Relaxed structures: Im-3m Na(110) on R-3c LaCuO3(01-12)

12 cells of Na(110) on 5 of LaCuO3(01-12), with [1-10] along [21-3-2]; the film is strained by +2.4% and −2.8% in the plane and +1.0% along its normal. The learned potential PET-MAD placed the film on the substrate, for up to three pairs of terminations. DFT then relaxed up to 6 Å on each side of the interface, with the rest of the substrate held and the rest of the film rigid, and the same atoms of each slab alone.

The interface (Cu30La30Na48O90), relaxed in r2SCAN+rVV10:
198
Lattice="-10.8017 5.4696 0 -5.4009 -10.9391 0 0 0 33.6" pbc="T T F"
O -5.427 -10.646 7.01
O -8.147 -8.486 7.021
O -10.828 -5.176 7.01
O -5.427 -5.176 7.01
O -13.548 -3.016 7.021
O -8.147 -3.016 7.021
O -2.747 -3.016 7.021
O -10.828 0.293 7.01
O -5.427 0.293 7.01
O -8.147 2.453 7.021
La -5.601 -8.321 7.443
La -13.711 -5.348 7.442
La -8.31 -5.348 7.442
La -2.909 -5.348 7.442
La -11.002 -2.851 7.443
La -5.601 -2.851 7.443
La -8.31 0.122 7.442
La -2.909 0.121 7.442
La -11.002 2.618 7.443
La -5.601 2.618 7.443
O -9.676 -6.947 8.917
O -4.275 -6.947 8.917
O -12.375 -6.721 8.908
O -6.974 -6.721 8.908
O -9.676 -1.478 8.917
O -4.275 -1.478 8.917
O -12.375 -1.252 8.908
O -6.974 -1.252 8.908
O -1.573 -1.252 8.908
O -9.676 3.992 8.917
Cu -8.218 -8.183 9.113
Cu -10.919 -5.49 9.114
Cu -5.518 -5.49 9.114
Cu -13.618 -2.713 9.113
Cu -8.218 -2.713 9.113
Cu -2.817 -2.713 9.113
Cu -10.919 -0.02 9.114
Cu -5.519 -0.02 9.114
Cu -0.118 -0.02 9.114
Cu -8.218 2.756 9.113
O -6.76 -9.472 9.261
O -14.862 -4.202 9.27
O -9.461 -4.202 9.27
O -4.061 -4.202 9.27
O -12.161 -4.002 9.261
O -6.76 -4.002 9.261
O -9.461 1.268 9.27
O -4.061 1.268 9.27
O -12.161 1.467 9.261
O -6.76 1.467 9.261
O -8.184 -7.947 11.057
O -10.895 -5.726 11.061
O -5.494 -5.726 11.061
O -13.585 -2.477 11.057
O -8.184 -2.477 11.057
O -2.783 -2.477 11.057
O -10.895 -0.256 11.061
O -5.494 -0.256 11.061
O -8.184 2.992 11.057
O -10.895 5.214 11.061
La -5.52 -8.201 11.163
La -13.619 -5.475 11.162
La -8.218 -5.475 11.162
La -2.817 -5.475 11.162
La -10.921 -2.732 11.163
La -5.52 -2.732 11.163
La -8.218 -0.005 11.162
La -2.817 -0.005 11.162
La -10.921 2.738 11.163
La -5.52 2.738 11.163
O -9.597 1.466 12.724
O -6.907 -9.66 12.836
O -15.038 -3.963 12.752
O -12.361 1.245 12.791
O -4.23 1.447 12.774
O -12.285 -4.225 12.856
O -6.889 1.237 12.869
Cu -8.182 -8.243 13.034
Cu -10.859 -5.508 13.004
O -7.008 -4.261 12.998
O -4.312 -3.966 13.004
O -9.6 -3.942 12.995
Cu -13.583 -2.728 13.003
Cu -2.739 -2.74 13.031
Cu -10.825 0.015 13.021
Cu -5.426 -0.016 13.03
Cu -0.054 0.028 13.005
Cu -8.18 2.743 12.969
O -9.416 -6.774 13.122
Cu -5.502 -5.429 13.121
Cu -8.152 -2.728 13.113
O -9.424 4.248 13.13
O -12.123 -6.982 13.152
O -12.093 -1.479 13.2
O -1.266 -1.453 13.168
O -3.92 -1.23 13.181
O -6.697 -6.909 13.282
O -4.042 -6.622 13.3
O -6.673 -1.537 13.26
O -9.334 -1.276 13.303
La -5.419 -8.279 14.791
La -8.243 -5.565 14.936
O -13.596 -3.066 14.923
La -13.321 -0.029 14.873
La -8.018 0.156 14.858
O -10.774 0.485 14.918
O -8.243 2.616 14.886
O -5.451 -10.64 15.041
O -8.243 -8.654 15.034
La -10.814 -8.172 14.969
La -13.445 -5.638 14.988
O -10.831 -5.438 14.953
La -11.049 -2.956 14.959
O -2.549 -2.935 15.037
La -5.286 -2.58 15
La -2.639 -0.115 14.968
La -10.745 2.951 14.952
O -5.275 0.195 15.082
O -6.532 -4.268 16.117
O -6.651 -6.832 16.443
O -7.425 -1.486 16.375
Cu -5.294 -5.571 16.495
O -4.053 -6.944 16.622
O -11.873 -1.272 16.619
O -12.165 -6.902 16.75
O -3.913 -4.335 16.748
O -9.396 -6.931 16.822
O -12.347 -4.212 16.795
O -9.504 -3.893 16.839
Cu -13.863 -3.12 16.825
O -1.343 -1.411 16.796
Cu -10.53 -0.015 16.751
O -6.656 1.445 16.802
Cu -2.522 -2.979 16.947
O -4.295 -1.404 16.863
O -9.445 4.193 16.873
Cu -8.057 -8.305 17.006
Cu -10.802 -5.443 17.041
Cu -5.311 0.155 16.977
Cu -8.135 2.725 16.981
Cu -5.449 -10.849 17.22
Cu -8.894 -2.072 17.335
O -9.478 1.35 17.459
Na -7.81 -5.377 17.848
Na -6.286 -2.743 17.844
O -7.003 -9.661 17.939
Na -13.372 -0.304 17.962
Na -5.521 -7.885 18.103
O -14.93 -4.125 18.118
Na -10.912 -8.099 18.195
Na -11.266 -2.914 18.238
Na -10.829 2.977 18.236
Na -13.255 -5.629 18.288
Na -2.882 -0.678 18.341
Na -7.733 0.134 18.318
O -2.068 -3.511 18.813
O -5.015 0.512 18.839
Na -4.333 -4.005 18.995
O -9.511 -1.606 19.121
O -10.955 -5.214 19.251
Na -10.741 0.378 19.266
Na -9.007 -3.827 19.51
Na -8.538 -9.278 19.559
O -6.616 -4.274 19.557
Na -5.294 -10.056 19.936
Na -12.195 -4.243 20.841
Na -10.264 -6.549 20.858
Na -6.551 -6.054 20.853
Na -1.878 -2.888 20.928
Na -5.649 0.343 20.901
Na -8.482 2.999 21.21
Na -6.257 -3.009 21.277
Na -9.371 -1.227 21.265
Na -13.644 -1.06 21.417
Na -7.559 -8.634 24.133
Na -12.96 -5.9 24.133
Na -9.359 -5.444 24.133
Na -5.759 -4.988 24.133
Na -14.76 -2.709 24.133
Na -11.16 -2.253 24.133
Na -7.559 -1.798 24.133
Na -3.958 -1.342 24.133
Na -12.96 0.937 24.133
Na -9.359 1.393 24.133
Na -5.759 1.849 24.133
Na -11.16 4.584 24.133
Na -10.259 -7.263 27.117
Na -6.659 -6.807 27.117
Na -15.66 -4.528 27.117
Na -12.06 -4.072 27.117
Na -8.459 -3.617 27.117
Na -4.859 -3.161 27.117
Na -13.86 -0.882 27.117
Na -10.259 -0.426 27.117
Na -6.659 0.03 27.117
Na -3.058 0.486 27.117
Na -12.06 2.764 27.117
Na -8.459 3.22 27.117

The strained slab of Im-3m Na(110) alone (Na48), relaxed in r2SCAN+rVV10:
48
Lattice="-10.8017 5.4696 0 -5.4009 -10.9391 0 0 0 22.4" pbc="T T F"
Na -10.383 4.342 6.746
Na -6.781 -8.871 6.765
Na -12.184 -6.141 6.762
Na -8.59 -5.677 6.766
Na -4.986 -5.225 6.761
Na -13.982 -2.948 6.75
Na -10.373 -2.499 6.771
Na -6.78 -2.036 6.752
Na -3.178 -1.584 6.757
Na -12.188 0.689 6.76
Na -8.588 1.151 6.765
Na -4.987 1.606 6.767
Na -9.488 -7.503 9.7
Na -5.881 -7.056 9.701
Na -14.896 -4.776 9.69
Na -11.288 -4.323 9.701
Na -7.681 -3.859 9.693
Na -4.089 -3.407 9.703
Na -13.09 -1.129 9.695
Na -9.495 -0.681 9.706
Na -5.904 -0.222 9.699
Na -2.305 0.233 9.7
Na -11.272 2.521 9.693
Na -7.679 2.972 9.698
Na -6.779 -8.878 12.67
Na -12.18 -6.143 12.67
Na -8.579 -5.687 12.67
Na -4.979 -5.231 12.67
Na -13.98 -2.953 12.67
Na -10.38 -2.497 12.67
Na -6.779 -2.041 12.67
Na -3.178 -1.585 12.67
Na -12.18 0.694 12.67
Na -8.579 1.15 12.67
Na -4.979 1.605 12.67
Na -10.38 4.34 12.67
Na -9.479 -7.506 15.654
Na -5.879 -7.051 15.654
Na -14.88 -4.772 15.654
Na -11.28 -4.316 15.654
Na -7.679 -3.86 15.654
Na -4.079 -3.404 15.654
Na -13.08 -1.125 15.654
Na -9.479 -0.669 15.654
Na -5.879 -0.214 15.654
Na -2.278 0.242 15.654
Na -11.28 2.521 15.654
Na -7.679 2.977 15.654
